Relaxed structures from a DFT study of an adlayer of CH3O on Si-terminated TaSi2(10-12)

They can include metastable forms and reference structures, such as a clean host or a free molecule. Learned potentials proposed many of the starting structures, and made any amorphous part.

A slab (C20H60O20Si60Ta27), relaxed in rev-vdW-DF2 with the first 45 atoms held:
187
Lattice="14.3049 0 0 -4.6427 10.6756 0 0 0 25" pbc="T T F"
Si 10.787 1.638 6
Si 6.519 2.264 6.038
Si -0.298 5.197 6
Si 9.74 5.822 6.038
Si 2.923 8.755 6
Si -1.344 9.381 6.038
Si 13.721 0.529 6.488
Si 2.636 4.087 6.488
Si 5.857 7.646 6.488
Ta 8.317 0.564 6.88
Si 4.068 1.101 6.86
Ta 11.538 4.123 6.88
Si 7.289 4.66 6.86
Ta 0.454 7.681 6.88
Si 10.509 8.218 6.86
Ta 0.257 3.004 7.31
Ta 3.478 6.563 7.31
Ta 6.698 10.121 7.31
Ta 1.67 0.107 7.74
Ta 4.891 3.665 7.74
Ta 8.112 7.224 7.74
Si 9.069 3.049 7.759
Si -2.015 6.607 7.759
Si 1.205 10.166 7.759
Si 12.182 1.921 8.132
Si 1.098 5.48 8.132
Si 4.319 9.038 8.132
Si 6.761 2.045 8.581
Si 2.493 2.671 8.62
Si 9.981 5.604 8.581
Si 5.714 6.229 8.62
Si -1.103 9.162 8.581
Si 8.935 9.788 8.62
Si 9.695 0.936 9.069
Si -1.389 4.494 9.069
Si 1.831 8.053 9.069
Si 0.042 1.508 9.442
Si 3.263 5.067 9.442
Si 6.483 8.625 9.442
Ta 4.291 0.971 9.461
Ta 7.512 4.53 9.461
Ta 10.733 8.088 9.461
Ta 10.536 3.411 9.891
Ta -0.548 6.97 9.891
Ta 2.672 10.528 9.891
Ta 11.924 0.524 10.283
Si 5.048 3.434 10.314
Ta 0.861 4.078 10.292
Ta 4.069 7.64 10.31
Si -2.809 10.568 10.335
Si 8.301 6.974 10.353
Si 8.201 2.316 10.671
Si 11.419 5.892 10.737
Si 0.317 9.433 10.724
Si 6.004 5.996 11.18
Si 1.718 6.64 11.25
Si 9.151 9.513 11.156
Si 2.653 2.478 11.328
Si 12.741 3.079 11.27
Si 4.923 10.141 11.285
Si 5.684 1.33 11.647
Si -2.195 8.479 11.738
Si 8.924 4.926 11.782
Si 10.363 1.928 12.025
Ta 3.562 4.969 11.978
Ta 6.758 8.486 12.041
Ta 0.202 1.392 12.07
Si -0.71 5.521 12.078
Si 2.413 9.021 12.066
Ta 6.587 3.741 12.324
Ta 3.38 0.248 12.383
Ta 9.796 7.325 12.461
Si 12.308 0.23 12.823
Ta 7.9 0.805 12.783
Si 4.582 7.184 12.841
Ta 0.066 7.953 12.836
Si 0.998 3.962 12.855
Ta 11.25 4.524 12.884
Si -3.591 9.959 13.169
Si 4.161 2.748 13.294
Si 8.869 3.112 13.554
Si 7.535 6.603 13.78
O 6.687 5.074 14.047
O 9.964 8.719 14.116
Si 2.3 5.413 14.222
Si 0.416 10.161 14.197
O 11.222 0.319 14.262
Si 5.716 9.392 14.297
O -2.333 10.345 14.303
O 6.5 0.463 14.383
O 11.385 6.289 14.449
O 1.435 6.919 14.358
O 12.552 3.527 14.51
O 4.439 7.863 14.48
Si -0.369 2.369 14.557
O 4.221 10.293 14.569
H 11.205 2.252 14.862
O 3.705 2.967 14.925
H 9.689 1.382 15.047
H 5.908 2.315 14.967
Si -1.477 7.33 14.962
H 8.807 10.201 14.958
C 10.768 1.319 15.162
H 2.112 1.501 15.239
O 9.028 3.681 15.197
H 5.217 4.24 15.174
H 2.313 8.556 15.197
C 9.162 9.201 15.203
C 6.533 1.509 15.344
C 6.246 4.575 15.311
H 9.677 5.528 15.316
H 4.375 6.007 15.29
H 7.562 1.859 15.411
H 8.314 8.551 15.361
C 1.985 0.442 15.464
O 7.672 6.847 15.456
C 1.657 7.74 15.505
O 0.625 3.197 15.641
H 6.891 3.758 15.605
C 10.457 6.245 15.562
C 4.637 7.017 15.596
H 0.95 0.268 15.738
O 13.288 1.279 15.688
H 10.034 7.23 15.699
H 11.062 4.104 15.789
H 0.701 8.131 15.839
O 0.014 10.21 15.846
C 12.108 3.835 15.857
O 2.407 5.137 15.877
H 5.68 7.064 15.897
O 6.283 9.174 15.885
C 3.768 10.188 15.924
O -0.698 6.246 16.008
H 2.692 10.249 15.961
H 6.289 5.33 16.086
O -2.204 8.34 16.114
H 9.804 9.254 16.086
H 11.028 1.037 16.185
H 4.154 1.416 16.222
C 3.924 2.479 16.226
H -1.598 4.654 16.242
H 2.633 0.11 16.276
H 6.202 1.181 16.334
H 2.098 7.176 16.325
H 3.997 7.349 16.416
H 4.046 9.23 16.353
H 12.178 2.952 16.494
H 10.977 5.947 16.482
H 8.839 0.311 16.552
C 9.008 3.305 16.56
H 9.36 2.28 16.738
H 4.751 3.025 16.719
H 3.017 2.641 16.816
C 7.926 6.62 16.804
C 13.254 0.792 16.998
C 0.588 3.165 17.047
H 7.996 3.392 16.994
H 4.2 5.055 16.97
H 8.439 5.666 16.989
H 8.145 10.475 16.985
H 9.666 3.98 17.135
C 3.114 5.182 17.083
H 8.553 7.431 17.219
C 0.411 10.031 17.173
C 6.133 9.208 17.273
H 1.454 9.688 17.291
H 0.98 4.111 17.419
C -0.315 6.353 17.356
H 6.986 6.609 17.392
C -2.671 8.23 17.439
H -0.052 0.687 17.453
H 1.209 2.345 17.455
H -0.418 3.058 17.467
H 0.724 6.018 17.463
H 10.56 8.479 17.5
H 2.944 6.14 17.615
H 5.399 8.468 17.649
H 5.821 10.202 17.644
H 4.948 0.304 17.74
H 12.647 1.432 17.672
H -0.377 7.379 17.744
H -0.236 9.289 17.663
H 2.771 4.384 17.754
H 7.097 8.971 17.751
H -2.554 7.228 17.88
H -0.947 5.707 17.998
H -2.142 8.953 18.086

A slab (C20H60O20Si60Ta27), relaxed in rev-vdW-DF2 with the first 45 atoms held:
187
Lattice="14.3049 0 0 -4.6427 10.6756 0 0 0 25" pbc="T T F"
Si 10.787 1.638 6
Si 6.519 2.264 6.038
Si -0.298 5.197 6
Si 9.74 5.822 6.038
Si 2.923 8.755 6
Si -1.344 9.381 6.038
Si 13.721 0.529 6.488
Si 2.636 4.087 6.488
Si 5.857 7.646 6.488
Ta 8.317 0.564 6.88
Si 4.068 1.101 6.86
Ta 11.538 4.123 6.88
Si 7.289 4.66 6.86
Ta 0.454 7.681 6.88
Si 10.509 8.218 6.86
Ta 0.257 3.004 7.31
Ta 3.478 6.563 7.31
Ta 6.698 10.121 7.31
Ta 1.67 0.107 7.74
Ta 4.891 3.665 7.74
Ta 8.112 7.224 7.74
Si 9.069 3.049 7.759
Si -2.015 6.607 7.759
Si 1.205 10.166 7.759
Si 12.182 1.921 8.132
Si 1.098 5.48 8.132
Si 4.319 9.038 8.132
Si 6.761 2.045 8.581
Si 2.493 2.671 8.62
Si 9.981 5.604 8.581
Si 5.714 6.229 8.62
Si -1.103 9.162 8.581
Si 8.935 9.788 8.62
Si 9.695 0.936 9.069
Si -1.389 4.494 9.069
Si 1.831 8.053 9.069
Si 0.042 1.508 9.442
Si 3.263 5.067 9.442
Si 6.483 8.625 9.442
Ta 4.291 0.971 9.461
Ta 7.512 4.53 9.461
Ta 10.733 8.088 9.461
Ta 10.536 3.411 9.891
Ta -0.548 6.97 9.891
Ta 2.672 10.528 9.891
Ta 11.924 0.524 10.282
Si 5.058 3.426 10.301
Ta 0.865 4.08 10.282
Si 8.293 6.973 10.345
Ta 4.068 7.652 10.309
Si -2.795 10.566 10.376
Si 8.208 2.311 10.656
Si 11.423 5.891 10.742
Si 0.303 9.44 10.763
Si 9.139 9.514 11.144
Si 6 5.998 11.187
Si 2.671 2.443 11.265
Si 12.743 3.076 11.28
Si 1.705 6.655 11.259
Si 4.92 10.146 11.274
Si 5.651 1.304 11.684
Si -2.17 8.473 11.728
Si 8.939 4.933 11.799
Si 10.361 1.93 12.022
Ta 3.547 4.993 11.953
Ta 6.736 8.483 12.039
Ta 0.211 1.388 12.089
Si -0.698 5.502 12.07
Si 2.411 9.03 12.096
Ta 6.627 3.732 12.301
Ta 9.78 7.344 12.435
Ta 3.357 0.268 12.515
Si 12.304 0.242 12.816
Ta 7.895 0.825 12.769
Si 0.992 3.942 12.83
Si 4.547 7.211 12.843
Ta 11.263 4.536 12.898
Ta 0.072 7.908 12.881
Si 4.263 2.867 13.068
Si -3.656 9.895 13.162
Si 8.899 3.117 13.583
Si 7.507 6.58 13.749
O 6.69 5.04 14.04
Si 2.337 5.391 14.141
O 9.877 8.669 14.138
Si 0.508 10.033 14.23
O 11.213 0.328 14.251
Si 5.653 9.428 14.275
O -2.365 10.119 14.313
O 6.467 0.498 14.367
O 3.707 1.913 14.37
O 1.437 6.841 14.427
O 12.585 3.513 14.544
O 11.45 6.202 14.53
O 4.374 7.905 14.484
Si -0.347 2.348 14.56
O 4.189 10.347 14.583
H 11.207 2.257 14.838
H 7.937 8.818 14.789
H 5.946 2.379 14.876
Si -1.437 7.228 15.045
H 9.715 1.371 15.121
H 5.16 4.276 15.108
C 8.916 9.154 15.079
H 8.931 10.242 15.082
C 10.798 1.323 15.174
O 8.966 3.658 15.242
C 6.474 1.544 15.325
C 6.192 4.597 15.291
H 9.676 5.492 15.31
H 4.374 6.056 15.302
H 1.593 1.083 15.382
O 7.709 6.837 15.413
H 2.373 8.373 15.404
C 1.884 0.043 15.548
H 7.51 1.835 15.493
O 0.702 3.14 15.621
C 10.464 6.189 15.589
C 4.627 7.064 15.6
C 1.656 7.58 15.629
O 13.338 1.26 15.724
H 6.802 3.779 15.658
O 2.683 4.922 15.709
H 10.06 7.188 15.692
C 3.642 2.264 15.76
H 11.04 4.01 15.8
C 12.1 3.796 15.883
H 5.676 7.141 15.869
H 0.715 8.017 15.947
O 6.212 9.178 15.856
O 0.076 10.14 15.872
C 3.722 10.22 15.932
H 2.643 2.636 15.967
H 4.375 3.039 15.988
H 6.2 5.381 16.036
H -3.598 10.164 15.958
H 2.643 10.244 15.955
H 9.157 8.764 16.075
H 11.132 1.059 16.18
O -0.645 6.184 16.154
O -2.173 8.231 16.183
H -1.927 10.641 16.243
H 6.015 1.249 16.273
H -1.658 4.646 16.282
H 3.88 1.386 16.357
H 2.024 6.933 16.425
H 4.006 7.376 16.448
H 4.037 9.274 16.366
H 12.208 2.918 16.522
H 10.922 5.881 16.539
H 8.759 0.355 16.567
C 8.977 3.285 16.602
H 9.386 2.28 16.78
C 7.878 6.586 16.768
H 7.963 3.316 17.043
C 0.62 3.405 17.002
C 3.221 4.964 16.999
H 4.311 5.128 17.004
H 8.296 5.59 16.97
C 13.531 0.883 17.059
H 9.602 3.994 17.175
H 0.879 4.45 17.16
H 8.555 7.332 17.224
C 6.194 9.315 17.239
C 0.439 9.999 17.214
H 8.628 10.495 17.171
H 6.919 6.661 17.32
H 0.264 1.006 17.404
H -0.369 3.238 17.439
C -2.778 8.239 17.449
H 10.498 8.633 17.384
H 1.452 9.584 17.364
H 3.037 4.011 17.515
C -0.448 6.394 17.532
H 1.341 2.778 17.564
H 2.766 5.761 17.616
H 7.194 9.096 17.649
H 5.92 10.335 17.57
H 5.048 0.302 17.738
H 12.873 1.452 17.748
H 5.484 8.61 17.722
H -0.272 9.333 17.727
H 0.592 6.158 17.81
H -0.626 7.431 17.839
H -2.838 7.25 17.933
H -1.107 5.736 18.134
H -2.227 8.915 18.129

A slab (C20H60O20Si60Ta27), relaxed in rev-vdW-DF2 with the first 45 atoms held:
187
Lattice="14.3049 0 0 -4.6427 10.6756 0 0 0 25" pbc="T T F"
Si 10.787 1.638 6
Si 6.519 2.264 6.038
Si -0.298 5.197 6
Si 9.74 5.822 6.038
Si 2.923 8.755 6
Si -1.344 9.381 6.038
Si 13.721 0.529 6.488
Si 2.636 4.087 6.488
Si 5.857 7.646 6.488
Ta 8.317 0.564 6.88
Si 4.068 1.101 6.86
Ta 11.538 4.123 6.88
Si 7.289 4.66 6.86
Ta 0.454 7.681 6.88
Si 10.509 8.218 6.86
Ta 0.257 3.004 7.31
Ta 3.478 6.563 7.31
Ta 6.698 10.121 7.31
Ta 1.67 0.107 7.74
Ta 4.891 3.665 7.74
Ta 8.112 7.224 7.74
Si 9.069 3.049 7.759
Si -2.015 6.607 7.759
Si 1.205 10.166 7.759
Si 12.182 1.921 8.132
Si 1.098 5.48 8.132
Si 4.319 9.038 8.132
Si 6.761 2.045 8.581
Si 2.493 2.671 8.62
Si 9.981 5.604 8.581
Si 5.714 6.229 8.62
Si -1.103 9.162 8.581
Si 8.935 9.788 8.62
Si 9.695 0.936 9.069
Si -1.389 4.494 9.069
Si 1.831 8.053 9.069
Si 0.042 1.508 9.442
Si 3.263 5.067 9.442
Si 6.483 8.625 9.442
Ta 4.291 0.971 9.461
Ta 7.512 4.53 9.461
Ta 10.733 8.088 9.461
Ta 10.536 3.411 9.891
Ta -0.548 6.97 9.891
Ta 2.672 10.528 9.891
Ta 11.924 0.524 10.282
Si 5.058 3.425 10.301
Ta 0.865 4.079 10.282
Si 8.292 6.973 10.344
Ta 4.068 7.651 10.308
Si -2.795 10.565 10.376
Si 8.209 2.311 10.656
Si 11.423 5.891 10.742
Si 0.302 9.44 10.763
Si 9.139 9.515 11.144
Si 6 5.997 11.186
Si 2.67 2.441 11.265
Si 12.743 3.075 11.281
Si 1.705 6.653 11.258
Si 4.921 10.145 11.273
Si 5.651 1.304 11.682
Si -2.17 8.473 11.729
Si 8.939 4.933 11.799
Si 10.361 1.929 12.022
Ta 3.548 4.992 11.952
Ta 6.736 8.482 12.04
Ta 0.211 1.386 12.091
Si -0.698 5.501 12.07
Si 2.411 9.029 12.094
Ta 6.628 3.731 12.302
Ta 9.778 7.344 12.433
Ta 3.357 0.266 12.517
Si 12.303 0.239 12.818
Ta 7.896 0.823 12.766
Si 0.99 3.939 12.83
Si 4.548 7.208 12.842
Ta 11.264 4.536 12.899
Ta 0.072 7.907 12.88
Si 4.261 2.865 13.068
Si -3.655 9.894 13.165
Si 8.901 3.117 13.584
Si 7.505 6.578 13.748
O 6.691 5.037 14.043
Si 2.337 5.386 14.14
O 9.877 8.665 14.136
Si 0.509 10.03 14.232
O 11.209 0.326 14.252
Si 5.65 9.426 14.279
O -2.366 10.114 14.317
O 6.467 0.498 14.36
O 3.708 1.908 14.37
O 1.441 6.838 14.419
O 12.587 3.51 14.55
O 11.458 6.193 14.533
O 4.376 7.903 14.485
Si -0.348 2.343 14.564
O 4.184 10.345 14.586
H 11.207 2.255 14.842
H 5.962 2.39 14.841
H 7.94 8.817 14.803
Si -1.431 7.223 15.045
H 9.712 1.371 15.12
H 5.16 4.277 15.114
C 8.922 9.152 15.083
H 8.939 10.239 15.084
C 10.795 1.322 15.175
O 8.964 3.655 15.244
C 6.471 1.552 15.308
C 6.193 4.596 15.296
H 9.678 5.489 15.302
H 4.373 6.053 15.302
H 1.593 1.073 15.392
O 7.711 6.836 15.412
H 2.374 8.377 15.388
H 7.508 1.832 15.493
C 1.889 0.034 15.555
O 0.703 3.13 15.627
C 10.466 6.184 15.586
C 4.628 7.062 15.6
C 1.662 7.581 15.618
O 13.334 1.255 15.725
H 6.801 3.778 15.664
O 2.68 4.919 15.708
H 10.064 7.183 15.685
C 3.643 2.261 15.76
H 11.044 4.008 15.806
C 12.103 3.793 15.889
H 5.678 7.136 15.868
H 0.721 8.013 15.938
O 6.21 9.177 15.861
O 0.089 10.13 15.879
C 3.716 10.221 15.935
H 2.643 2.633 15.966
H 4.376 3.035 15.987
H 6.203 5.381 16.039
H -3.587 10.15 15.971
H 2.636 10.254 15.962
H 9.171 8.764 16.078
H 11.127 1.055 16.182
H 5.991 1.271 16.249
O -0.635 6.179 16.153
O -2.17 8.222 16.185
H -1.917 10.634 16.244
H -1.655 4.641 16.29
H 3.879 1.383 16.359
H 2.037 6.937 16.413
H 4.009 7.374 16.45
H 4.023 9.272 16.367
H 12.21 2.914 16.527
H 10.917 5.875 16.538
H 8.76 0.351 16.57
C 8.976 3.283 16.604
H 9.382 2.276 16.782
C 7.882 6.588 16.767
H 7.962 3.316 17.046
C 0.621 3.386 17.009
C 3.218 4.96 16.998
H 4.308 5.12 17.002
H 8.304 5.593 16.97
C 13.516 0.869 17.058
H 9.602 3.991 17.176
H 0.879 4.431 17.175
H 8.556 7.338 17.221
C 6.18 9.308 17.244
C 0.458 10.002 17.221
H 8.601 10.484 17.164
H 6.923 6.66 17.319
H 0.248 0.981 17.41
H -0.368 3.215 17.444
H 10.502 8.589 17.399
H 1.401 9.447 17.372
H 3.032 4.008 17.514
C -0.416 6.407 17.525
C -2.767 8.211 17.455
H 1.342 2.755 17.566
H 2.766 5.759 17.614
H 5.905 10.326 17.577
H 5.224 0.317 17.706
H 12.86 1.441 17.747
H 5.465 8.602 17.718
H 7.176 9.085 17.661
H 0.623 6.158 17.791
H -0.574 7.452 17.817
H -0.333 9.469 17.772
H -2.808 7.219 17.932
H -1.077 5.768 18.145
H -2.222 8.89 18.137

A slab (C20H60O20Si60Ta27), relaxed in rev-vdW-DF2 with the first 45 atoms held:
187
Lattice="14.3049 0 0 -4.6427 10.6756 0 0 0 25" pbc="T T F"
Si 10.787 1.638 6
Si 6.519 2.264 6.038
Si -0.298 5.197 6
Si 9.74 5.822 6.038
Si 2.923 8.755 6
Si -1.344 9.381 6.038
Si 13.721 0.529 6.488
Si 2.636 4.087 6.488
Si 5.857 7.646 6.488
Ta 8.317 0.564 6.88
Si 4.068 1.101 6.86
Ta 11.538 4.123 6.88
Si 7.289 4.66 6.86
Ta 0.454 7.681 6.88
Si 10.509 8.218 6.86
Ta 0.257 3.004 7.31
Ta 3.478 6.563 7.31
Ta 6.698 10.121 7.31
Ta 1.67 0.107 7.74
Ta 4.891 3.665 7.74
Ta 8.112 7.224 7.74
Si 9.069 3.049 7.759
Si -2.015 6.607 7.759
Si 1.205 10.166 7.759
Si 12.182 1.921 8.132
Si 1.098 5.48 8.132
Si 4.319 9.038 8.132
Si 6.761 2.045 8.581
Si 2.493 2.671 8.62
Si 9.981 5.604 8.581
Si 5.714 6.229 8.62
Si -1.103 9.162 8.581
Si 8.935 9.788 8.62
Si 9.695 0.936 9.069
Si -1.389 4.494 9.069
Si 1.831 8.053 9.069
Si 0.042 1.508 9.442
Si 3.263 5.067 9.442
Si 6.483 8.625 9.442
Ta 4.291 0.971 9.461
Ta 7.512 4.53 9.461
Ta 10.733 8.088 9.461
Ta 10.536 3.411 9.891
Ta -0.548 6.97 9.891
Ta 2.672 10.528 9.891
Ta 11.946 0.544 10.316
Si 5.053 3.435 10.319
Ta 0.862 4.086 10.294
Ta 4.072 7.645 10.312
Si -2.8 10.557 10.302
Si 8.287 6.952 10.36
Si 8.194 2.32 10.671
Si 11.425 5.88 10.711
Si 0.323 9.43 10.716
Si 9.06 9.411 11.085
Si 6.001 5.989 11.2
Si 2.69 2.512 11.258
Si 12.747 3.091 11.273
Si 1.71 6.659 11.261
Si 4.925 10.153 11.3
Si 5.669 1.319 11.646
Si -2.166 8.41 11.722
Si 8.889 4.908 11.759
Si 10.335 1.926 12.018
Ta 3.558 4.992 11.985
Si -0.703 5.528 12.111
Ta 6.742 8.477 12.056
Si 2.428 9.038 12.079
Ta 0.238 1.474 12.17
Ta 3.33 0.26 12.341
Ta 6.589 3.727 12.341
Ta 9.811 7.257 12.472
Ta 7.888 0.831 12.785
Si 12.369 0.191 12.854
Si 1.052 4.019 12.859
Ta 11.198 4.554 12.854
Si 4.565 7.217 12.851
Ta 0.062 7.994 12.854
Si -3.714 9.786 12.896
Si 4.127 2.755 13.28
Si 8.901 3.149 13.607
O 1.682 0.432 13.845
Si 7.536 6.605 13.791
O 6.708 5.06 14.071
O 9.996 8.778 14.123
O 11.214 0.349 14.242
Si 2.323 5.471 14.238
Si 0.355 10.185 14.201
Si 5.682 9.432 14.287
O 6.439 0.499 14.365
O 11.277 6.367 14.377
O 1.407 6.94 14.401
O 4.404 7.925 14.487
Si -0.479 2.585 14.592
O 12.428 3.654 14.56
O 4.199 10.357 14.56
H 11.198 2.281 14.845
H 5.874 2.389 14.857
O 3.608 2.926 14.896
Si -1.536 7.382 14.869
H 8.946 10.335 14.989
H 9.696 1.404 15.069
H 8.169 8.749 15.1
C 9.114 9.271 15.141
C 10.778 1.344 15.156
H 5.154 4.308 15.152
C 1.809 0.623 15.282
C 6.462 1.578 15.288
O 8.937 3.677 15.287
C 6.187 4.623 15.326
H 4.354 6.084 15.326
H 2.291 8.529 15.334
H 1.805 1.698 15.444
H 7.495 1.912 15.378
H 9.665 5.547 15.377
C 10.414 6.318 15.547
O 7.619 6.927 15.46
H 2.736 0.151 15.597
C 4.588 7.102 15.624
C 1.582 7.735 15.575
O 13.312 1.389 15.68
O 0.485 3.442 15.679
H 6.793 3.803 15.693
H 9.945 7.284 15.666
H 0.97 0.15 15.778
H 0.623 8.168 15.834
C 11.967 3.9 15.917
H 10.913 4.126 15.85
O 2.457 5.152 15.887
O -2.262 8.508 15.892
O 6.246 9.244 15.884
O -0.015 10.238 15.887
H 2.647 10.284 15.915
C 3.726 10.255 15.907
O -0.843 6.319 15.984
H 5.622 7.17 15.95
H 6.215 5.411 16.067
H 9.585 9.101 16.115
H 11.059 1.063 16.173
C 3.836 2.504 16.216
H 6.081 1.299 16.271
H 4.046 1.437 16.271
H -1.767 4.726 16.321
H 11.005 6.096 16.445
H 1.931 7.137 16.416
H 3.917 7.432 16.421
H 4.024 9.312 16.356
H 8.762 0.396 16.533
H 12.082 3.003 16.527
C 8.928 3.278 16.641
H 4.674 3.056 16.678
H 9.373 2.286 16.809
H 2.939 2.716 16.806
C 7.888 6.665 16.799
C 13.26 0.907 16.995
H 4.22 5.16 17.032
H 8.367 5.688 16.962
H 8.14 10.595 16.979
C 0.504 3.342 17.082
H 7.905 3.263 17.062
C 3.125 5.236 17.113
H 9.512 3.999 17.243
H 8.548 7.447 17.221
C -2.612 8.654 17.246
C 0.441 10.119 17.206
C 6.113 9.288 17.271
H -3.417 9.402 17.341
H -0.046 0.79 17.448
H 1.094 2.474 17.428
C -0.559 6.431 17.356
H 6.957 6.676 17.4
H 1.499 10.401 17.351
H -0.493 3.272 17.537
H 0.969 4.245 17.477
H 0.454 6.053 17.551
H 2.895 6.185 17.639
H 0.341 9.088 17.583
H 5.802 10.285 17.637
H 12.664 1.552 17.669
H -0.602 7.462 17.726
H -2.973 7.719 17.709
H 5.384 8.551 17.663
H 7.084 9.055 17.741
H 2.803 4.421 17.776
H -1.772 9.033 17.848
H 4.478 0.098 17.862
H -1.267 5.829 17.962

A slab (C21H63O21Si60Ta27), relaxed in rev-vdW-DF2 with the first 45 atoms held:
192
Lattice="14.3049 0 0 -4.6427 10.6756 0 0 0 25" pbc="T T F"
Si 10.787 1.638 6
Si 6.519 2.264 6.038
Si -0.298 5.197 6
Si 9.74 5.822 6.038
Si 2.923 8.755 6
Si -1.344 9.381 6.038
Si 13.721 0.529 6.488
Si 2.636 4.087 6.488
Si 5.857 7.646 6.488
Ta 8.317 0.564 6.88
Si 4.068 1.101 6.86
Ta 11.538 4.123 6.88
Si 7.289 4.66 6.86
Ta 0.454 7.681 6.88
Si 10.509 8.218 6.86
Ta 0.257 3.004 7.31
Ta 3.478 6.563 7.31
Ta 6.698 10.121 7.31
Ta 1.67 0.107 7.74
Ta 4.891 3.665 7.74
Ta 8.112 7.224 7.74
Si 9.069 3.049 7.759
Si -2.015 6.607 7.759
Si 1.205 10.166 7.759
Si 12.182 1.921 8.132
Si 1.098 5.48 8.132
Si 4.319 9.038 8.132
Si 6.761 2.045 8.581
Si 2.493 2.671 8.62
Si 9.981 5.604 8.581
Si 5.714 6.229 8.62
Si -1.103 9.162 8.581
Si 8.935 9.788 8.62
Si 9.695 0.936 9.069
Si -1.389 4.494 9.069
Si 1.831 8.053 9.069
Si 0.042 1.508 9.442
Si 3.263 5.067 9.442
Si 6.483 8.625 9.442
Ta 4.291 0.971 9.461
Ta 7.512 4.53 9.461
Ta 10.733 8.088 9.461
Ta 10.536 3.411 9.891
Ta -0.548 6.97 9.891
Ta 2.672 10.528 9.891
Ta 11.927 0.493 10.29
Si 5.03 3.423 10.295
Ta 0.864 4.074 10.318
Ta 4.046 7.625 10.252
Si 8.267 7.018 10.351
Si -2.791 10.522 10.42
Si 8.125 2.337 10.655
Si 11.441 5.931 10.7
Si 0.299 9.464 10.812
Si 4.973 10.211 11.132
Si 2.644 2.386 11.186
Si 12.882 3.051 11.211
Si 5.888 6.032 11.184
Si 1.657 6.539 11.208
Si 9.188 9.531 11.193
Si 5.582 1.386 11.702
Si 8.87 4.985 11.651
Si -2.093 8.399 11.716
Ta 3.491 4.879 11.976
Ta 0.2 1.243 12.085
Si 10.182 1.871 12.099
Si -0.707 5.576 12.077
Ta 6.669 8.423 12.064
Si 2.499 8.953 12.061
Ta 6.515 3.85 12.299
Ta 9.824 7.407 12.41
Ta 3.365 0.251 12.588
Ta 7.786 0.829 12.731
Ta 11.173 4.412 12.686
Si 4.336 7.296 12.783
Si 7.651 10.652 12.944
Ta 0.232 7.957 12.962
Si 4.033 2.734 13.379
Si 8.644 3.11 13.539
O 11.091 1.168 13.559
Si 4.768 9.528 13.587
Si 1.642 2.471 13.824
Si -1.152 2.837 13.781
Si 2.384 6.319 13.867
O 6.669 5.285 14.018
O 10.928 6.26 13.963
O 0.398 3.806 14.073
H 9.025 5.51 14.207
O 9.914 8.651 14.297
Si 6.827 6.994 14.368
O -2.504 10.307 14.358
Si -4.281 10.462 14.36
Si -1.702 5.79 14.481
H 10.466 4.318 14.555
C 10.018 5.367 14.618
O 8.192 10.412 14.597
Si 5.107 0.203 14.724
O 6.789 0.674 14.654
O 0.936 9.146 14.655
H 9.627 1.259 14.947
C 10.675 1.514 14.864
H 6.223 3.534 14.944
O -0.933 7.267 14.911
O 4.656 2.234 15.019
H 10.821 2.589 14.986
H 0.463 5.644 14.986
H 2.918 8.623 15.004
C 6.095 4.6 15.126
O 8.584 3.552 15.212
H 5.035 4.869 15.181
O 4.618 9.893 15.235
C 0.559 4.576 15.253
O 5.468 7.272 15.344
H 6.659 9.278 15.318
O 13.121 2.401 15.435
H -2.807 7.966 15.44
O 1.996 2.295 15.461
O 2.995 5.925 15.505
C 10.425 8.091 15.519
C 1.967 8.7 15.532
H -1.036 9.534 15.501
H 11.259 0.97 15.591
H 1.588 4.437 15.554
C -1.895 10.18 15.628
H 8.357 1.429 15.678
H 10.027 5.497 15.695
O 7.957 6.777 15.65
H 9.925 7.162 15.712
C 7.611 9.68 15.66
C 7.326 1.207 15.867
H 1.693 7.725 15.911
H 8.262 8.856 15.932
H 3.003 0.499 15.992
H -0.126 4.26 16.039
O -2.104 5.27 16.046
O 0.355 0.163 16.051
H 6.794 2.115 16.143
H 6.622 4.855 16.054
H 3.788 3.719 16.173
C 4.412 2.83 16.294
C -0.649 7.496 16.311
O 5.145 0.242 16.447
H -0.009 8.361 16.398
H 10.189 8.73 16.362
H 2.061 9.396 16.371
H -2.53 9.703 16.365
H 7.467 10.344 16.52
H 11.549 3.103 16.622
C 8.897 3.427 16.563
C 4.8 9.966 16.619
H 7.256 0.493 16.686
C 12.515 2.591 16.678
H -0.145 6.625 16.746
C 5.252 7.074 16.719
C 1.561 2.421 16.79
H 9.428 2.491 16.816
H 5.359 3.113 16.786
C 2.559 5.955 16.841
H 9.613 0.337 16.929
H 0.48 2.367 16.863
H 9.534 4.254 16.912
H -1.571 7.7 16.861
H 3.917 2.113 16.95
H 1.514 5.63 16.986
H 5.194 6.009 16.992
C 8.112 6.665 17.037
H 4.304 7.543 16.983
H 5.651 9.381 16.974
H 3.903 9.606 17.147
H 12.358 1.615 17.174
H 1.914 3.368 17.233
H 7.975 3.456 17.175
H 9.139 6.329 17.27
H 2.632 6.95 17.315
H 6.022 7.547 17.34
H 1.99 1.607 17.394
H -1.15 3.194 17.35
H 3.187 5.273 17.442
C 11.873 5.565 17.384
C -4.429 10.548 17.4
H 7.429 5.935 17.5
H 11.296 6.499 17.494
H 7.985 7.635 17.559
H 9.159 9.734 17.62
C 0.157 10.471 17.706
H 11.262 4.744 17.793
H -0.905 10.169 17.798
H -3.461 10.252 17.87
H -0.138 0.758 17.956
H -1.529 5.641 18.016
H 0.771 9.602 18.033
H 4.967 0.606 18.444
